Relaxed surfaces of W2B2O9 (R32)

Miller indices refer to the conventional cell with roughly a = 5.0 Å, c = 21.8 Å. A slab's termination, or an adsorbate's site, needn't be the most stable one. Unless it was free, the lattice is the bulk crystal's, which may come from another functional.

A (0001) slab (4 B, 18 O and 4 W atoms), relaxed in r2SCAN+rVV10:
26
Lattice="4.9876 0 0 -2.4938 4.3193 0 0 0 26.4436" pbc="T T F"
B 0 0 7.401
O 0.319 1.33 7.406
O -1.501 3.378 7.406
O 1.182 3.93 7.406
W 0 2.88 8.455
O 2.033 0 9.605
O -1.016 1.76 9.605
O 1.477 2.559 9.605
W 2.494 1.44 10.755
B 0 0 11.815
O 3.676 0.387 11.803
O 0.991 0.942 11.803
O 2.814 2.99 11.803
O 0.991 1.937 14.641
O -1.312 2.492 14.641
B 0 2.88 14.629
O 0.32 4.209 14.641
W 2.494 1.44 15.688
O 1.477 0.32 16.838
O 3.972 1.119 16.838
O 2.033 2.88 16.838
W 0 0 17.989
O 0.319 1.549 19.038
B 0 2.88 19.043
O -1.311 3.269 19.038
O 0.993 3.821 19.038

A (0001) slab (6 B, 27 O and 6 W atoms), relaxed in r2SCAN+rVV10 with the first 13 atoms held:
39
Lattice="4.9876 0 0 -2.4938 4.3193 0 0 0 33.7191" pbc="T T F"
B 0 2.88 14.646
O 0.994 1.942 14.658
O -1.309 2.488 14.658
O 0.315 4.209 14.658
W 2.494 1.44 15.707
O 1.474 0.326 16.86
O 3.968 1.113 16.86
O 2.039 2.88 16.86
W 0 0 18.012
O 0.315 1.55 19.061
B 0 2.88 19.074
O -1.309 3.271 19.061
O 0.994 3.817 19.061
B 0 0 7.401
O 0.319 1.33 7.406
O -1.501 3.378 7.406
O 1.182 3.93 7.406
W 0 2.88 8.455
O 2.033 0 9.605
O -1.016 1.76 9.605
O 1.477 2.559 9.605
W 2.494 1.44 10.755
B 0 0 11.815
O 3.676 0.387 11.803
O 0.991 0.942 11.803
O 2.814 2.99 11.803
O 3.485 0.498 21.917
O 1.182 1.052 21.917
B 2.494 1.44 21.904
O 2.814 2.769 21.917
W 0 0 22.964
O -0.461 1.44 24.114
O 1.477 3.2 24.114
O -1.016 3.999 24.114
W 0 2.88 25.264
O 2.812 0.11 26.313
B 2.494 1.44 26.319
O 1.182 1.829 26.313
O 3.486 2.381 26.313
